Relaxed structures: Ibam Ti6Ge5(010) on Fd-3m HfMo2(110)

1 cell of Ti6Ge5(010) on 1 of HfMo2(110), with [001] along [1-10]; the film is strained by +2.4% and −4.8% in the plane and +1.1% along its normal. The learned potential PET-MAD placed the film on the substrate, for up to three pairs of terminations. DFT then relaxed up to 6 Å on each side of the interface, with the rest of the substrate held and the rest of the film rigid, and the same atoms of each slab alone.

The interface (20 Ge, 10 Hf, 20 Mo and 24 Ti atoms), relaxed in r2SCAN+rVV10:
74
Lattice="5.3282 0 0 0 7.5353 0 0 0 43.2" pbc="T T F"
Mo 0.01 6.558 7.049
Mo 2.678 2.856 7.054
Mo 1.338 0.939 8.146
Mo 4 0.94 8.15
Hf 0.005 3.778 8.223
Hf 2.67 5.647 8.218
Mo 2.667 2.85 9.5
Mo 0.004 6.57 9.502
Hf 2.665 0.003 10.816
Hf 0 1.888 10.818
Mo 1.333 4.71 10.837
Mo 3.997 4.71 10.836
Mo 2.664 2.826 12.14
Mo 0 6.593 12.14
Mo 1.332 0.942 13.472
Mo 3.996 0.942 13.472
Hf 0 3.768 13.472
Hf 2.664 5.651 13.472
Mo 2.663 2.844 14.791
Mo 5.327 6.574 14.79
Hf 5.327 1.885 16.115
Hf 2.663 7.532 16.115
Mo 1.331 4.709 16.163
Mo 3.994 4.708 16.163
Mo 2.662 2.856 17.51
Mo 5.326 6.56 17.51
Mo 1.329 0.94 18.683
Mo 3.993 0.94 18.683
Hf 5.325 3.795 18.781
Hf 2.661 5.62 18.78
Ti 2.66 2.779 20.482
Ti 5.325 6.635 20.482
Ge 2.66 0.034 20.713
Ge 5.324 1.845 20.713
Ti 5.323 3.8 22.26
Ti 2.659 5.612 22.258
Ti 1.327 0.939 22.796
Ti 3.992 0.939 22.797
Ge 2.659 3.19 23.114
Ge 5.324 6.222 23.114
Ge 5.324 2.409 24.538
Ge 2.659 7.003 24.536
Ti 1.328 4.706 24.867
Ti 3.99 4.705 24.865
Ti 5.323 0.077 25.654
Ti 2.659 1.801 25.655
Ge 5.321 5.462 26.95
Ti 5.324 2.884 27.008
Ge 2.661 3.951 26.957
Ti 2.659 6.529 27.004
Ge 1.327 0.938 28.108
Ge 3.991 0.938 28.108
Ti 2.66 2.881 29.215
Ti 5.323 6.528 29.213
Ge 5.322 3.948 29.268
Ge 2.661 5.462 29.264
Ti 2.661 0.129 30.51
Ti 5.323 1.746 30.51
Ti 1.327 4.706 31.331
Ti 3.991 4.704 31.332
Ge 2.659 2.404 31.69
Ge 5.325 7.004 31.69
Ge 5.323 3.173 33.027
Ge 2.659 6.235 33.027
Ti 1.328 0.938 33.465
Ti 3.991 0.936 33.466
Ti 2.663 3.811 33.934
Ti 5.325 5.597 33.936
Ge 2.659 1.899 35.605
Ti 5.318 2.622 35.597
Ti 2.657 6.791 35.598
Ge 5.323 7.516 35.608
Ge 1.333 4.699 36.241
Ge 3.995 4.711 36.24

The strained slab of Ibam Ti6Ge5(010) alone (20 Ge and 24 Ti atoms), relaxed in r2SCAN+rVV10:
44
Lattice="5.3282 0 0 0 7.5353 0 0 0 28.8" pbc="T T F"
Ge 2.656 0.069 6.525
Ge 5.321 1.8 6.526
Ti 2.657 2.7 6.684
Ti 5.32 6.705 6.683
Ti 5.32 3.75 8.188
Ti 2.656 5.654 8.187
Ti 1.324 0.935 8.714
Ti 3.988 0.935 8.714
Ge 2.656 3.218 9.139
Ge 5.321 6.188 9.138
Ge 5.321 2.394 10.502
Ge 2.656 7.012 10.5
Ti 1.325 4.702 10.864
Ti 3.988 4.702 10.863
Ti 5.321 0.085 11.661
Ti 2.656 1.787 11.662
Ge 2.658 3.948 12.94
Ge 5.317 5.459 12.933
Ti 5.321 2.881 12.991
Ti 2.656 6.526 12.987
Ge 1.324 0.935 14.091
Ge 3.988 0.935 14.092
Ti 2.657 2.878 15.198
Ge 2.658 5.458 15.247
Ti 5.32 6.525 15.196
Ge 5.319 3.945 15.251
Ti 2.658 0.125 16.494
Ti 5.32 1.743 16.494
Ti 1.324 4.703 17.315
Ti 3.988 4.701 17.316
Ge 2.656 2.401 17.673
Ge 5.322 7.001 17.673
Ge 5.32 3.17 19.01
Ge 2.656 6.232 19.01
Ti 1.325 0.935 19.449
Ti 3.988 0.932 19.449
Ti 2.66 3.808 19.917
Ti 5.322 5.594 19.92
Ge 2.655 1.896 21.589
Ti 5.315 2.618 21.581
Ti 2.654 6.788 21.581
Ge 5.32 7.512 21.591
Ge 1.33 4.696 22.224
Ge 3.992 4.708 22.223

The interface (20 Ge, 10 Hf, 20 Mo and 24 Ti atoms), relaxed in r2SCAN+rVV10:
74
Lattice="5.3282 0 0 0 7.5353 0 0 0 43.2" pbc="T T F"
Hf 0.004 1.958 7.337
Mo 1.347 4.705 7.285
Mo 4.012 4.718 7.291
Hf 2.664 7.462 7.337
Mo 2.671 2.847 8.424
Mo 0.002 6.579 8.43
Mo 1.33 0.94 9.794
Mo 3.995 0.946 9.794
Hf 0.001 3.805 9.849
Hf 2.663 5.62 9.85
Mo 2.662 2.804 11.175
Mo 5.327 6.613 11.176
Hf 2.664 0 12.475
Hf 0 1.884 12.475
Mo 1.332 4.71 12.475
Mo 3.996 4.71 12.475
Mo 2.664 2.826 13.807
Mo 0 6.593 13.807
Mo 1.343 0.938 15.143
Mo 4.001 0.947 15.141
Hf 0.012 3.77 15.149
Hf 2.669 5.63 15.123
Mo 2.68 2.802 16.493
Mo 0.017 6.582 16.466
Hf 2.728 7.5 17.696
Hf 0.022 1.889 17.786
Mo 1.331 4.659 17.803
Mo 3.954 4.671 17.763
Mo 5.25 6.537 19.081
Mo 2.586 2.913 19.355
Ge 1.534 0.646 20.014
Ge 5.147 3.979 20.08
Ti 2.651 5.618 20.261
Ti 4.235 1.184 20.38
Ti 5.24 6.273 21.875
Ti 2.533 0.619 22.279
Ti 1.228 3.402 22.29
Ti 3.866 3.464 22.39
Ge 5.17 1.214 22.92
Ge 2.529 5.663 22.891
Ge 5.228 4.913 24.216
Ge 2.543 2.095 24.319
Ti 1.21 7.241 24.626
Ti 3.862 7.222 24.632
Ti 5.187 2.632 25.436
Ti 2.539 4.346 25.455
Ge 5.194 0.468 26.701
Ge 2.534 6.492 26.708
Ti 2.532 1.535 26.755
Ti 5.197 5.426 26.758
Ge 1.2 3.48 27.859
Ge 3.865 3.48 27.859
Ge 2.534 0.468 29.015
Ti 5.196 1.534 28.964
Ti 2.534 5.422 28.965
Ge 5.196 6.49 29.018
Ti 2.534 2.67 30.261
Ti 5.196 4.287 30.261
Ti 1.2 7.248 31.082
Ti 3.864 7.245 31.083
Ge 5.198 2.01 31.441
Ge 2.532 4.946 31.441
Ge 2.532 1.242 32.778
Ge 5.196 5.715 32.778
Ti 1.201 3.48 33.216
Ti 3.864 3.477 33.216
Ti 5.198 0.603 33.687
Ti 2.536 6.352 33.684
Ti 2.53 1.797 35.349
Ti 5.191 5.163 35.348
Ge 5.196 2.522 35.358
Ge 2.532 4.441 35.356
Ge 1.206 7.241 35.991
Ge 3.868 7.253 35.991

The interface (20 Ge, 10 Hf, 20 Mo and 24 Ti atoms), relaxed in r2SCAN+rVV10:
74
Lattice="5.3282 0 0 0 7.5353 0 0 0 43.2" pbc="T T F"
Mo 2.678 2.856 7.161
Mo 0.01 6.558 7.157
Mo 1.338 0.939 8.254
Mo 4 0.94 8.257
Hf 0.005 3.778 8.33
Hf 2.67 5.647 8.325
Mo 2.667 2.85 9.607
Mo 0.004 6.57 9.609
Hf 2.665 0.003 10.924
Hf 0 1.888 10.925
Mo 1.333 4.71 10.945
Mo 3.997 4.71 10.943
Mo 2.664 2.826 12.248
Mo 0 6.593 12.248
Mo 1.332 0.942 13.58
Mo 3.996 0.942 13.58
Hf 0 3.768 13.58
Hf 2.664 5.651 13.58
Mo 2.664 2.829 14.903
Mo 0 6.589 14.903
Hf 2.663 0.013 16.231
Hf 5.327 1.868 16.231
Mo 1.331 4.708 16.261
Mo 3.995 4.708 16.261
Mo 2.663 2.799 17.604
Mo 5.327 6.616 17.604
Hf 5.327 3.691 18.769
Hf 2.663 5.724 18.769
Mo 1.33 0.94 18.923
Mo 3.994 0.94 18.923
Ti 2.662 2.621 20.886
Ge 1.33 4.707 20.868
Ge 3.994 4.707 20.868
Ti 5.326 6.792 20.886
Ge 2.662 0.029 21.049
Ge 5.326 1.849 21.049
Ti 5.326 3.741 22.837
Ti 2.662 5.672 22.837
Ti 1.33 0.939 23.184
Ti 3.994 0.939 23.184
Ge 2.661 3.154 23.679
Ge 5.326 6.259 23.679
Ge 5.326 2.379 25.045
Ge 2.662 7.034 25.043
Ti 1.33 4.706 25.381
Ti 3.993 4.706 25.38
Ti 5.327 0.131 26.227
Ti 2.663 1.747 26.227
Ti 5.326 2.885 27.525
Ge 2.663 3.951 27.475
Ge 5.322 5.462 27.468
Ti 2.661 6.529 27.521
Ge 1.329 0.939 28.626
Ge 3.993 0.939 28.626
Ti 2.662 2.881 29.732
Ti 5.325 6.528 29.73
Ge 5.324 3.949 29.785
Ge 2.663 5.462 29.782
Ti 2.663 0.129 31.028
Ti 5.324 1.746 31.028
Ti 1.328 4.706 31.843
Ti 3.993 4.705 31.844
Ge 2.66 2.41 32.212
Ge 0 6.999 32.212
Ge 5.325 3.2 33.558
Ge 2.661 6.21 33.557
Ti 1.329 0.939 33.973
Ti 3.993 0.937 33.969
Ti 2.659 3.79 34.486
Ti 5.327 5.619 34.483
Ti 0 2.601 36.028
Ti 2.66 6.808 36.028
Ge 2.667 1.898 36.137
Ge 5.324 7.514 36.142

The strained slab of Ibam Ti6Ge5(010) alone (20 Ge and 24 Ti atoms), relaxed in r2SCAN+rVV10:
44
Lattice="5.3282 0 0 0 7.5353 0 0 0 28.8" pbc="T T F"
Ge 1.326 4.702 6.589
Ge 3.991 4.702 6.589
Ge 5.322 1.901 7.149
Ge 2.658 7.504 7.148
Ti 2.658 2.627 7.214
Ti 5.322 6.778 7.214
Ti 5.322 3.816 8.891
Ti 2.658 5.589 8.89
Ti 1.326 0.935 9.293
Ti 3.99 0.935 9.293
Ge 2.658 3.161 9.781
Ge 5.322 6.243 9.781
Ge 5.323 2.388 11.114
Ge 2.659 7.018 11.112
Ti 1.327 4.702 11.472
Ti 3.989 4.702 11.471
Ti 5.323 0.128 12.307
Ti 2.659 1.743 12.307
Ge 5.319 5.459 13.548
Ti 5.322 2.881 13.606
Ge 2.659 3.948 13.555
Ti 2.657 6.525 13.602
Ge 1.326 0.935 14.706
Ge 3.99 0.935 14.707
Ti 2.659 2.878 15.813
Ti 5.321 6.525 15.811
Ge 5.321 3.945 15.866
Ge 2.659 5.458 15.862
Ti 2.659 0.125 17.108
Ti 5.321 1.743 17.108
Ti 1.324 4.702 17.924
Ti 3.99 4.702 17.924
Ge 2.657 2.406 18.293
Ge 5.324 6.996 18.292
Ge 5.321 3.197 19.639
Ge 2.657 6.206 19.638
Ti 3.99 0.933 20.049
Ti 1.325 0.935 20.053
Ti 2.655 3.786 20.566
Ti 5.323 5.615 20.563
Ti 5.325 2.597 22.108
Ti 2.656 6.804 22.109
Ge 2.663 1.894 22.217
Ge 5.32 7.51 22.223
